Relaxed structures from a DFT study of C at the coincidence interface of Mo(110) with bcc Ta(110)

They can include metastable forms and reference structures, such as a clean host or a free molecule. Learned potentials proposed many of the starting structures, and made any amorphous part.

A periodic cell (CMo55Ta32), relaxed in r2SCAN with the first 17 atoms held:
88
Lattice="8.1857 0 0 -2.7286 7.7175 0 -0.6268 1.2572 22.9193" pbc="T T T"
Ta 3.364 1.287 19.558
Ta 6.138 2.074 19.581
Ta 0.764 3.126 19.567
Ta 3.575 4.18 19.581
Ta -1.836 4.964 19.558
Ta 0.819 6.128 19.581
Ta 3.491 6.987 19.611
Ta -2.021 7.843 19.581
Mo 5.173 5.881 21.932
Mo 1.683 8.348 21.932
Mo 3.439 3.192 22.01
Mo 6.141 3.328 22.01
Mo -0.281 5.822 22.01
Mo 2.494 5.797 21.977
Mo -1.053 8.415 22.01
Mo 4.36 8.436 21.977
Mo 0.693 3.268 22.154
Mo 0.402 0.723 1.307
Mo 3.168 0.694 1.297
Mo 5.875 0.721 1.308
Mo -0.547 3.324 1.298
Mo 2.222 3.294 1.308
Mo 4.939 3.302 1.314
Mo -1.426 5.878 1.31
Mo 1.321 5.855 1.31
Mo 4.042 5.869 1.286
Mo 1.301 2.011 3.515
Mo 4.028 2.013 3.518
Mo 6.757 2.009 3.519
Mo 0.392 4.587 3.517
Mo 3.117 4.585 3.524
Mo 5.841 4.587 3.521
Mo -0.521 7.154 3.513
Mo 2.213 7.154 3.52
Mo 4.938 7.155 3.524
Mo 5.832 0.726 5.748
Mo -0.534 3.302 5.748
Mo 4.013 5.874 5.748
Mo 0.379 0.725 5.753
Mo 3.106 0.727 5.753
Mo 2.195 3.303 5.751
Mo 4.921 3.303 5.751
Mo -1.441 5.874 5.752
Mo 1.287 5.872 5.754
Mo 1.279 2.015 7.971
Mo 3.992 2.018 7.97
Mo 6.731 2.016 7.962
Mo 0.361 4.594 7.97
Mo 3.079 4.597 7.99
Mo 5.815 4.599 7.974
Mo -0.53 7.154 7.975
Mo 2.179 7.162 7.971
Mo 4.919 7.157 7.969
Mo 5.817 0.737 10.141
Mo -0.564 3.291 10.135
Mo 0.391 0.701 10.174
Mo 3.098 0.744 10.186
Mo 2.145 3.303 10.19
Mo 4.879 3.33 10.195
Mo -1.471 5.856 10.176
Mo 3.975 5.899 10.176
Mo 1.234 5.887 10.286
Ta 6.855 1.908 12.419
Ta 1.365 1.981 12.54
Ta 4.023 2.203 12.49
Mo 5.587 4.51 12.482
Ta 2.886 4.738 12.53
Ta 4.976 7.04 12.491
Ta -0.527 7.14 12.532
Ta -0.04 4.305 12.582
C 1.158 5.907 12.597
Ta 2.331 7.539 12.603
Ta 0.95 5.972 14.919
Ta 3.441 1.091 14.996
Ta 6.115 2.235 14.998
Ta -1.842 5.194 14.959
Ta 3.601 6.934 15.044
Ta -2.002 8.038 14.959
Ta 0.798 3.149 15.076
Ta 3.64 3.976 15.061
Ta 7.567 1.199 17.279
Ta 2.122 2.15 17.302
Ta 4.894 3.105 17.287
Ta -0.555 4.092 17.283
Ta 2.181 5.053 17.305
Ta 4.909 6.017 17.282
Ta -0.567 6.975 17.27
Ta 2.131 7.93 17.288

A periodic cell (CMo55Ta32), relaxed in r2SCAN with the first 17 atoms held:
88
Lattice="8.1857 0 0 -2.7286 7.7175 0 -0.6268 1.2572 22.9193" pbc="T T T"
Ta 3.364 1.287 19.558
Ta 6.138 2.074 19.581
Ta 0.764 3.126 19.567
Ta 3.575 4.18 19.581
Ta -1.836 4.964 19.558
Ta 0.819 6.128 19.581
Ta 3.491 6.987 19.611
Ta -2.021 7.843 19.581
Mo 5.173 5.881 21.932
Mo 1.683 8.348 21.932
Mo 3.439 3.192 22.01
Mo 6.141 3.328 22.01
Mo -0.281 5.822 22.01
Mo 2.494 5.797 21.977
Mo -1.053 8.415 22.01
Mo 4.36 8.436 21.977
Mo 0.693 3.268 22.154
Mo 0.423 0.701 1.308
Mo 3.189 0.674 1.294
Mo 5.895 0.697 1.307
Mo -0.527 3.303 1.301
Mo 2.243 3.272 1.309
Mo 4.96 3.279 1.315
Mo 1.341 5.833 1.308
Mo 4.064 5.845 1.286
Mo -1.405 5.857 1.31
Mo 1.342 1.973 3.516
Mo 4.069 1.975 3.518
Mo 6.797 1.971 3.52
Mo 0.431 4.548 3.518
Mo 3.158 4.547 3.525
Mo 5.881 4.549 3.522
Mo -0.481 7.117 3.513
Mo 2.253 7.117 3.519
Mo 4.978 7.119 3.525
Mo 5.894 0.673 5.75
Mo -0.474 3.244 5.749
Mo 4.075 5.82 5.748
Mo 0.435 0.671 5.756
Mo 3.166 0.671 5.753
Mo 2.255 3.246 5.75
Mo 4.987 3.242 5.752
Mo -1.382 5.819 5.753
Mo 1.343 5.822 5.752
Mo 1.354 1.943 7.971
Mo 4.085 1.938 7.971
Mo 6.821 1.936 7.99
Mo 0.435 4.524 7.97
Mo 3.169 4.518 7.963
Mo 5.909 4.518 7.975
Mo -0.478 7.104 7.976
Mo 2.258 7.096 7.971
Mo 4.995 7.093 7.972
Mo 2.267 3.229 10.143
Mo 4.073 5.781 10.134
Mo 5.913 0.625 10.19
Mo 3.18 0.669 10.185
Mo -0.436 3.217 10.177
Mo 5.025 3.211 10.195
Mo -1.388 5.781 10.178
Mo 1.312 5.821 10.176
Mo 0.466 0.627 10.283
Ta 3.022 4.601 12.422
Ta 7.018 1.79 12.532
Ta 4.249 2.03 12.488
Mo 5.903 4.265 12.482
Ta 0.303 4.533 12.505
Ta -0.491 7.099 12.534
Ta 2.198 7.168 12.534
Ta 1.657 2.208 12.605
Ta 4.86 6.609 12.573
C -2.215 8.274 12.596
Ta -2.083 8.088 14.918
Ta 3.392 1.125 14.998
Ta 3.615 4.037 14.998
Ta -1.857 5.205 14.957
Ta 0.876 6.024 14.959
Ta 6.053 2.248 15.06
Ta 0.696 3.201 15.061
Ta 3.506 7.022 15.06
Ta 7.548 1.218 17.298
Ta 2.088 2.175 17.302
Ta 4.836 3.153 17.287
Ta -0.587 4.113 17.281
Ta 2.159 5.068 17.286
Ta 4.88 6.048 17.28
Ta -0.61 7.006 17.271
Ta 2.096 7.96 17.291

A periodic cell (CMo55Ta32), relaxed in r2SCAN with the first 17 atoms held:
88
Lattice="8.1857 0 0 -2.7286 7.7175 0 -0.6268 1.2572 22.9193" pbc="T T T"
Ta 3.364 1.287 19.558
Ta 6.138 2.074 19.581
Ta 0.764 3.126 19.567
Ta 3.575 4.18 19.581
Ta -1.836 4.964 19.558
Ta 0.819 6.128 19.581
Ta 3.491 6.987 19.611
Ta -2.021 7.843 19.581
Mo 5.173 5.881 21.932
Mo 1.683 8.348 21.932
Mo 3.439 3.192 22.01
Mo 6.141 3.328 22.01
Mo -0.281 5.822 22.01
Mo 2.494 5.797 21.977
Mo -1.053 8.415 22.01
Mo 4.36 8.436 21.977
Mo 0.693 3.268 22.154
Mo 0.427 0.733 1.309
Mo 3.195 0.708 1.297
Mo 5.9 0.733 1.307
Mo -0.52 3.336 1.298
Mo 2.247 3.304 1.306
Mo 4.966 3.315 1.316
Mo -1.398 5.889 1.312
Mo 1.348 5.866 1.309
Mo 4.069 5.879 1.284
Mo 1.348 2.029 3.516
Mo 4.076 2.033 3.516
Mo 6.803 2.027 3.521
Mo 0.441 4.605 3.517
Mo 3.165 4.603 3.525
Mo 5.888 4.606 3.521
Mo -0.474 7.173 3.513
Mo 2.26 7.173 3.519
Mo 4.984 7.176 3.525
Mo 5.902 0.755 5.749
Mo 2.266 3.329 5.75
Mo 4.994 3.329 5.749
Mo -1.37 5.904 5.749
Mo 1.358 5.902 5.749
Mo 0.446 0.756 5.75
Mo 3.178 0.757 5.758
Mo -0.46 3.329 5.752
Mo 4.082 5.905 5.752
Mo 1.377 2.042 7.984
Mo 4.088 2.044 7.966
Mo 6.827 2.045 7.973
Mo 0.461 4.623 7.972
Mo 3.174 4.627 7.975
Mo 5.913 4.629 7.962
Mo -0.453 7.199 7.96
Mo 2.261 7.207 7.985
Mo 4.999 7.203 7.973
Mo 5.026 3.369 10.13
Mo -1.362 5.912 10.138
Mo 0.474 0.746 10.187
Mo 5.925 0.794 10.19
Mo -0.415 3.324 10.182
Mo 2.296 3.359 10.19
Mo 1.338 5.92 10.19
Mo 4.066 5.942 10.181
Mo 3.193 0.781 10.279
Mo 5.885 4.59 12.363
Ta 1.509 2.014 12.525
Ta 7.008 2.009 12.515
Ta 4.37 2.443 12.527
Ta 0.39 4.537 12.516
Ta 3.081 4.786 12.52
Ta 4.951 7.109 12.502
Ta 2.196 7.323 12.518
C 3.227 0.823 12.619
Ta -0.658 6.898 12.628
Ta 3.38 1.054 14.926
Ta -1.91 5.097 14.947
Ta 0.682 3.103 15.037
Ta 0.871 5.932 15.002
Ta 3.514 6.891 15.02
Ta -2.083 7.991 15.001
Ta 6.067 2.107 15.057
Ta 3.516 3.946 15.062
Ta 7.545 1.166 17.3
Ta 2.085 2.131 17.301
Ta 4.847 3.094 17.279
Ta -0.597 4.071 17.279
Ta 2.14 5.035 17.307
Ta 4.88 5.995 17.275
Ta -0.611 6.959 17.28
Ta 2.094 7.912 17.287

A periodic cell (CMo55Ta32), relaxed in r2SCAN with the first 17 atoms held:
88
Lattice="8.1857 0 0 -2.7286 7.7175 0 -0.6268 1.2572 22.9193" pbc="T T T"
Ta 3.364 1.287 19.558
Ta 6.138 2.074 19.581
Ta 0.764 3.126 19.567
Ta 3.575 4.18 19.581
Ta -1.836 4.964 19.558
Ta 0.819 6.128 19.581
Ta 3.491 6.987 19.611
Ta -2.021 7.843 19.581
Mo 5.173 5.881 21.932
Mo 1.683 8.348 21.932
Mo 3.439 3.192 22.01
Mo 6.141 3.328 22.01
Mo -0.281 5.822 22.01
Mo 2.494 5.797 21.977
Mo -1.053 8.415 22.01
Mo 4.36 8.436 21.977
Mo 0.693 3.268 22.154
Mo 0.419 0.706 1.3
Mo 3.185 0.678 1.287
Mo 5.892 0.701 1.299
Mo -0.53 3.307 1.292
Mo 2.239 3.278 1.302
Mo 4.955 3.285 1.308
Mo 1.336 5.838 1.3
Mo -1.41 5.862 1.304
Mo 4.059 5.851 1.277
Mo 1.332 1.981 3.503
Mo 4.062 1.983 3.503
Mo 6.789 1.981 3.506
Mo 0.422 4.558 3.504
Mo 3.149 4.556 3.51
Mo 5.873 4.557 3.507
Mo -0.49 7.124 3.498
Mo 2.246 7.125 3.505
Mo 4.973 7.125 3.512
Mo 0.42 0.68 5.73
Mo 3.155 0.679 5.729
Mo 5.889 0.679 5.723
Mo -0.492 3.261 5.733
Mo 2.244 3.258 5.724
Mo 4.976 3.258 5.725
Mo -1.394 5.831 5.743
Mo 1.331 5.833 5.731
Mo 4.065 5.835 5.73
Mo 1.315 1.949 7.919
Mo 4.088 1.936 7.908
Mo 3.164 4.556 7.918
Mo 2.241 7.112 7.949
Mo 6.785 1.963 7.954
Mo 0.423 4.537 7.953
Mo 5.891 4.54 7.973
Mo -0.48 7.103 7.956
Mo 4.972 7.11 7.965
Mo 2.384 3.155 9.977
Mo 0.427 0.665 10.164
Mo 3.145 0.653 10.16
Mo 5.864 0.679 10.176
Mo -0.473 3.271 10.219
Mo 4.988 3.264 10.176
Mo -1.439 5.837 10.212
Mo 1.265 5.798 10.217
Mo 4.023 5.836 10.158
C 1.207 3.954 11.368
Ta 4.063 2.082 12.442
Ta 6.818 1.908 12.471
Ta 1.34 2.047 12.483
Mo 5.619 4.471 12.486
Ta 2.925 4.67 12.479
Ta 4.938 7.023 12.491
Ta 2.153 7.238 12.538
Ta -0.55 7.193 12.591
Ta -0.038 4.606 12.837
Ta 3.396 1.131 14.971
Ta 6.079 2.302 15.022
Ta 3.573 4.016 15.046
Ta -1.919 5.258 15.003
Ta 0.921 6.041 15.039
Ta 3.54 7.011 15.02
Ta -2.069 8.088 14.977
Ta 0.755 3.163 15.098
Ta 7.544 1.222 17.292
Ta 2.098 2.174 17.307
Ta 4.858 3.142 17.27
Ta -0.58 4.119 17.303
Ta 2.165 5.068 17.321
Ta 4.87 6.05 17.288
Ta -0.599 7.007 17.293
Ta 2.108 7.955 17.282

A periodic cell (CMo55Ta32), relaxed in r2SCAN with the first 17 atoms held:
88
Lattice="8.1857 0 0 -2.7286 7.7175 0 -0.6268 1.2572 22.9193" pbc="T T T"
Ta 3.364 1.287 19.558
Ta 6.138 2.074 19.581
Ta 0.764 3.126 19.567
Ta 3.575 4.18 19.581
Ta -1.836 4.964 19.558
Ta 0.819 6.128 19.581
Ta 3.491 6.987 19.611
Ta -2.021 7.843 19.581
Mo 5.173 5.881 21.932
Mo 1.683 8.348 21.932
Mo 3.439 3.192 22.01
Mo 6.141 3.328 22.01
Mo -0.281 5.822 22.01
Mo 2.494 5.797 21.977
Mo -1.053 8.415 22.01
Mo 4.36 8.436 21.977
Mo 0.693 3.268 22.154
Mo 0.403 0.713 1.3
Mo 3.169 0.684 1.29
Mo 5.875 0.71 1.3
Mo -0.548 3.315 1.289
Mo 2.222 3.285 1.3
Mo 4.94 3.292 1.308
Mo 1.32 5.846 1.299
Mo -1.426 5.868 1.303
Mo 4.043 5.858 1.278
Mo 1.301 1.996 3.501
Mo 4.03 1.998 3.504
Mo 6.76 1.992 3.504
Mo 0.39 4.573 3.506
Mo 3.12 4.569 3.51
Mo 5.842 4.57 3.506
Mo -0.52 7.137 3.498
Mo 2.215 7.136 3.506
Mo 4.941 7.139 3.511
Mo 0.384 0.701 5.732
Mo 3.105 0.704 5.729
Mo 5.834 0.704 5.723
Mo -0.529 3.283 5.73
Mo 2.191 3.284 5.724
Mo 4.926 3.282 5.725
Mo 1.286 5.845 5.729
Mo 4.022 5.848 5.732
Mo -1.438 5.851 5.744
Mo 1.285 1.984 7.949
Mo 3.976 2.002 7.908
Mo 6.755 2.005 7.917
Mo 2.183 7.108 7.919
Mo 0.373 4.559 7.965
Mo 3.101 4.551 7.955
Mo 5.828 4.57 7.972
Mo -0.543 7.134 7.956
Mo 4.92 7.131 7.955
Mo 5.692 0.799 9.975
Mo 0.371 0.628 10.217
Mo 3.079 0.685 10.16
Mo -0.513 3.241 10.158
Mo 2.197 3.255 10.177
Mo 4.926 3.291 10.177
Mo -1.417 5.806 10.211
Mo 1.268 5.841 10.166
Mo 4.026 5.86 10.219
C 4.109 7.672 11.365
Ta 4.118 2.023 12.44
Ta 6.94 1.809 12.481
Ta 1.429 1.939 12.541
Mo 5.852 4.283 12.485
Ta 0.298 4.491 12.504
Ta 3.035 4.563 12.478
Ta 2.268 7.161 12.476
Ta -0.432 7.095 12.593
Ta 5.144 6.712 12.827
Ta 3.439 1.093 14.971
Ta 6.109 2.191 15.044
Ta 0.786 3.167 15.035
Ta 3.69 4.021 15.027
Ta -1.771 5.15 14.997
Ta 0.944 5.974 14.977
Ta -2.014 8.076 15.038
Ta 3.53 6.984 15.085
Ta 7.562 1.203 17.315
Ta 2.115 2.161 17.294
Ta 4.882 3.127 17.269
Ta -0.548 4.085 17.289
Ta 2.189 5.054 17.3
Ta 4.913 6.027 17.306
Ta -0.571 6.983 17.293
Ta 2.123 7.941 17.294

A periodic cell (CMo55Ta32), relaxed in r2SCAN with the first 17 atoms held:
88
Lattice="8.1857 0 0 -2.7286 7.7175 0 -0.6268 1.2572 22.9193" pbc="T T T"
Ta 3.364 1.287 19.558
Ta 6.138 2.074 19.581
Ta 0.764 3.126 19.567
Ta 3.575 4.18 19.581
Ta -1.836 4.964 19.558
Ta 0.819 6.128 19.581
Ta 3.491 6.987 19.611
Ta -2.021 7.843 19.581
Mo 5.173 5.881 21.932
Mo 1.683 8.348 21.932
Mo 3.439 3.192 22.01
Mo 6.141 3.328 22.01
Mo -0.281 5.822 22.01
Mo 2.494 5.797 21.977
Mo -1.053 8.415 22.01
Mo 4.36 8.436 21.977
Mo 0.693 3.268 22.154
Mo 0.425 0.718 1.3
Mo 3.192 0.691 1.29
Mo 5.897 0.716 1.299
Mo -0.523 3.32 1.293
Mo 2.246 3.29 1.298
Mo 4.963 3.298 1.308
Mo -1.402 5.875 1.303
Mo 1.345 5.852 1.301
Mo 4.066 5.864 1.279
Mo 1.349 2.001 3.505
Mo 4.074 2.006 3.503
Mo 6.802 2.002 3.507
Mo 0.437 4.579 3.504
Mo 3.161 4.579 3.511
Mo 5.886 4.579 3.508
Mo -0.476 7.148 3.499
Mo 2.255 7.149 3.507
Mo 4.981 7.152 3.512
Mo 0.446 0.722 5.731
Mo 3.172 0.717 5.745
Mo 5.894 0.72 5.734
Mo -0.462 3.286 5.723
Mo 2.259 3.287 5.732
Mo 4.99 3.286 5.727
Mo -1.372 5.865 5.729
Mo 1.347 5.865 5.734
Mo 4.082 5.863 5.724
Mo 0.442 4.581 7.95
Mo 3.157 4.558 7.921
Mo 5.936 4.561 7.92
Mo 5.006 7.173 7.922
Mo 1.353 2.008 7.964
Mo 4.085 1.994 7.967
Mo 6.815 2.01 7.951
Mo 2.27 7.149 7.954
Mo -0.452 7.153 7.96
Mo 4.21 5.763 9.975
Mo 0.446 0.711 10.168
Mo 5.877 0.701 10.227
Mo 3.139 0.75 10.209
Mo -0.47 3.297 10.173
Mo 2.24 3.313 10.171
Mo 4.999 3.28 10.172
Mo -1.359 5.872 10.161
Mo 1.344 5.923 10.22
C 3.05 6.608 11.348
Mo 5.786 4.521 12.4
Ta 1.39 2.033 12.535
Ta 6.879 2.024 12.483
Ta 4.077 2.223 12.493
Ta 0.26 4.594 12.523
Ta 2.987 4.753 12.479
Ta 4.904 7.078 12.457
Ta -0.59 7.148 12.585
Ta 2.022 7.447 12.884
Ta -1.886 5.187 14.915
Ta 3.34 1.134 15.031
Ta 6.015 2.173 15.034
Ta 0.686 3.16 15.038
Ta 3.564 4.004 15.048
Ta 0.856 5.964 15.035
Ta -2.089 8.062 14.976
Ta 3.557 6.934 15.092
Ta 7.534 1.2 17.295
Ta 2.073 2.169 17.311
Ta 4.843 3.121 17.275
Ta -0.596 4.093 17.267
Ta 2.154 5.056 17.318
Ta 4.883 6.018 17.284
Ta -0.615 6.983 17.291
Ta 2.092 7.938 17.317

A periodic cell (CMo54Ta32), relaxed in r2SCAN with the first 17 atoms held:
87
Lattice="8.1857 0 0 -2.7286 7.7175 0 -0.6268 1.2572 22.9193" pbc="T T T"
Ta 3.364 1.287 19.558
Ta 6.138 2.074 19.581
Ta 0.764 3.126 19.567
Ta 3.575 4.18 19.581
Ta -1.836 4.964 19.558
Ta 0.819 6.128 19.581
Ta 3.491 6.987 19.611
Ta -2.021 7.843 19.581
Mo 5.173 5.881 21.932
Mo 1.683 8.348 21.932
Mo 3.439 3.192 22.01
Mo 6.141 3.328 22.01
Mo -0.281 5.822 22.01
Mo 2.494 5.797 21.977
Mo -1.053 8.415 22.01
Mo 4.36 8.436 21.977
Mo 0.693 3.268 22.154
Mo 3.216 0.735 1.31
Mo 0.448 0.761 1.327
Mo 5.921 0.763 1.322
Mo 2.265 3.332 1.319
Mo 4.984 3.343 1.329
Mo -0.501 3.365 1.312
Mo -1.376 5.917 1.33
Mo 1.369 5.894 1.325
Mo 4.091 5.906 1.296
Mo 1.381 2.077 3.538
Mo 4.11 2.081 3.541
Mo 6.837 2.078 3.546
Mo 0.473 4.652 3.542
Mo 5.923 4.655 3.548
Mo -0.439 7.22 3.543
Mo 2.295 7.22 3.545
Mo 3.199 4.651 3.551
Mo 5.018 7.224 3.554
Mo 0.494 0.826 5.788
Mo 3.225 0.826 5.786
Mo 5.953 0.827 5.787
Mo -0.413 3.399 5.787
Mo 2.314 3.401 5.788
Mo 5.044 3.397 5.788
Mo -1.32 5.971 5.789
Mo 1.406 5.972 5.786
Mo 4.135 5.972 5.787
Mo 1.434 2.135 8.024
Mo 4.155 2.136 8.008
Mo 6.872 2.141 8.025
Mo 0.517 4.724 8.024
Mo 3.248 4.703 8.02
Mo 5.976 4.719 8.042
Mo -0.388 7.286 8.008
Mo 2.331 7.288 8.027
Mo 5.074 7.292 8.018
Mo 0.557 0.868 10.223
Mo 3.28 0.891 10.236
Mo 5.987 0.933 10.246
Mo -0.299 3.419 10.229
Mo 2.393 3.456 10.233
Mo 1.414 6.034 10.239
Mo 4.113 6.082 10.2
Mo 5.12 3.533 10.304
Mo -1.329 5.978 10.315
C 5.406 5.166 11.857
Ta 7.058 2.323 12.517
Ta 0.484 4.682 12.503
Ta 3.327 4.89 12.518
Ta 5.08 7.277 12.479
Ta 1.598 2.152 12.591
Ta 4.32 2.36 12.603
Ta -0.391 7.268 12.592
Ta 2.31 7.442 12.59
Ta 6.004 4.903 14.241
Ta 3.378 1.027 14.969
Ta 6.048 1.916 15.008
Ta 0.492 3.104 15.026
Ta 3.318 3.846 15.03
Ta 0.758 5.949 14.975
Ta 3.557 6.72 15.009
Ta -2.041 7.917 14.975
Ta -0.692 4.052 17.226
Ta 4.887 5.902 17.212
Ta 7.525 1.113 17.276
Ta 2.035 2.119 17.304
Ta 4.799 3.032 17.285
Ta 2.084 5.013 17.286
Ta -0.629 6.956 17.286
Ta 2.087 7.876 17.282

A slab (Mo54Ta32), relaxed in r2SCAN with the first 17 atoms held:
86
Lattice="8.1857 0 0 -2.7286 7.7175 0 0 0 35.09" pbc="T T F"
Ta 0.708 0.125 13.314
Ta 3.364 1.287 13.292
Ta 6.138 2.074 13.314
Ta 0.764 3.126 13.301
Ta 3.575 4.18 13.314
Ta 6.35 4.964 13.292
Ta 0.819 6.128 13.314
Ta 3.491 6.987 13.344
Mo 4.411 0.631 15.666
Mo 1.675 0.698 15.743
Mo 7.088 0.719 15.71
Mo 3.439 3.192 15.743
Mo 6.141 3.328 15.743
Mo -0.281 5.822 15.743
Mo 2.494 5.798 15.71
Mo 5.173 5.881 15.666
Mo 0.693 3.268 15.888
Ta 4.87 0.216 6.508
Ta 7.595 1.196 6.508
Ta 2.14 2.146 6.512
Ta 4.861 3.118 6.508
Ta -0.603 4.088 6.508
Ta 2.129 5.037 6.51
Ta 4.852 6.018 6.505
Ta -0.598 6.976 6.507
Ta 0.761 0.216 8.708
Ta 3.489 1.193 8.711
Ta 6.221 2.143 8.707
Ta 0.768 3.117 8.716
Ta 3.5 4.09 8.711
Ta 6.232 5.042 8.707
Ta 0.776 6.018 8.709
Ta 3.497 6.975 8.706
Ta 4.849 0.234 11.01
Ta 7.58 1.182 11.013
Ta 2.122 2.16 11.029
Ta 4.866 3.118 11.015
Ta -0.585 4.075 11.018
Ta 2.134 5.059 11.021
Ta 4.872 6.006 11.006
Ta -0.598 6.973 11.014
Mo 3.43 7.121 17.941
Mo 2.558 1.949 17.95
Mo -0.209 1.976 17.964
Mo 5.263 1.975 17.96
Mo 1.611 4.549 17.96
Mo -1.161 4.578 17.954
Mo 4.327 4.556 17.968
Mo -2.038 7.133 17.963
Mo 0.709 7.109 17.964
Mo 1.609 0.69 20.173
Mo 4.343 0.689 20.177
Mo 7.068 0.693 20.183
Mo 0.701 3.264 20.172
Mo 3.43 3.266 20.173
Mo 6.157 3.262 20.176
Mo -0.207 5.839 20.174
Mo 2.519 5.837 20.183
Mo 5.243 5.84 20.178
Mo -0.21 1.976 22.412
Mo 2.521 1.977 22.41
Mo 5.247 1.979 22.41
Mo -1.119 4.552 22.41
Mo 1.612 4.553 22.412
Mo 4.341 4.551 22.41
Mo -2.027 7.121 22.41
Mo 0.7 7.125 22.41
Mo 3.43 7.124 22.41
Mo 1.612 0.693 24.651
Mo 4.341 0.692 24.652
Mo 7.069 0.694 24.652
Mo 0.701 3.265 24.653
Mo 3.43 3.264 24.651
Mo 6.158 3.266 24.651
Mo -0.209 5.838 24.652
Mo 2.519 5.836 24.652
Mo 5.248 5.838 24.653
Mo -0.208 1.979 26.769
Mo 2.524 1.977 26.772
Mo 5.249 1.979 26.773
Mo -1.121 4.553 26.772
Mo 1.611 4.551 26.769
Mo 4.34 4.551 26.773
Mo -2.027 7.124 26.773
Mo 0.701 7.123 26.773
Mo 3.43 7.124 26.773

A slab (CMo55Ta32), relaxed in r2SCAN with the first 17 atoms held:
88
Lattice="8.1857 0 0 -2.7286 7.7175 0 0 0 35.09" pbc="T T F"
Ta 0.708 0.125 13.314
Ta 3.364 1.287 13.292
Ta 6.138 2.074 13.314
Ta 0.764 3.126 13.301
Ta 3.575 4.18 13.314
Ta 6.35 4.964 13.292
Ta 0.819 6.128 13.314
Ta 3.491 6.987 13.344
Mo 4.412 0.63 15.666
Mo 1.676 0.697 15.743
Mo 7.089 0.718 15.71
Mo 3.439 3.192 15.743
Mo 6.141 3.328 15.743
Mo -0.281 5.822 15.743
Mo 2.494 5.797 15.71
Mo 5.173 5.881 15.666
Mo 0.693 3.268 15.888
C 0.771 6.014 6.167
Ta 2.434 4.828 6.433
Ta -0.902 7.187 6.431
Ta 4.765 0.073 6.501
Ta 7.54 1.235 6.451
Ta 2.154 2.141 6.49
Ta 4.923 3.085 6.452
Ta -0.496 4.234 6.504
Ta 4.846 6.027 6.475
Ta 0.778 6.018 8.649
Ta 3.476 1.179 8.714
Ta 6.225 2.147 8.67
Ta 0.789 3.132 8.715
Ta 6.243 5.071 8.705
Ta 3.489 6.954 8.706
Ta 0.688 0.273 8.773
Ta 3.577 4.039 8.775
Ta 4.83 0.208 10.999
Ta 7.562 1.192 11.014
Ta 2.122 2.162 11.031
Ta 4.885 3.108 11.014
Ta -0.565 4.104 11.008
Ta 2.136 5.064 11.02
Ta 4.874 6.005 11.008
Ta -0.595 6.972 11.013
Mo 2.557 1.946 17.946
Mo 3.43 7.119 17.945
Mo -0.21 1.976 17.963
Mo 5.262 1.972 17.959
Mo 1.608 4.546 17.958
Mo -1.164 4.577 17.957
Mo 4.325 4.553 17.971
Mo -2.038 7.132 17.965
Mo 0.709 7.107 17.963
Mo 1.604 0.682 20.17
Mo 4.337 0.689 20.181
Mo 7.065 0.69 20.184
Mo 0.705 3.257 20.177
Mo 3.431 3.268 20.171
Mo 6.156 3.26 20.177
Mo -0.209 5.835 20.174
Mo 2.518 5.835 20.184
Mo 5.241 5.837 20.184
Mo -0.216 1.977 22.408
Mo 2.519 1.974 22.435
Mo 5.248 1.973 22.406
Mo -1.121 4.548 22.411
Mo 4.335 4.543 22.403
Mo 1.604 4.552 22.408
Mo -2.027 7.123 22.403
Mo 0.702 7.12 22.406
Mo 3.426 7.12 22.41
Mo 1.622 0.709 24.624
Mo 7.073 0.701 24.647
Mo 3.413 3.24 24.624
Mo 6.147 3.252 24.647
Mo -0.206 5.846 24.648
Mo 2.509 5.82 24.647
Mo 5.244 5.835 24.624
Mo 4.36 0.673 24.659
Mo 0.675 3.277 24.659
Mo 2.518 1.974 26.72
Mo 5.277 1.948 26.801
Mo -0.245 2.003 26.797
Mo 4.334 4.543 26.802
Mo 1.573 4.569 26.798
Mo -2.03 7.126 26.803
Mo 0.731 7.099 26.801
Mo -1.141 4.564 26.89
Mo 3.444 7.106 26.892
Mo 5.241 5.836 28.589
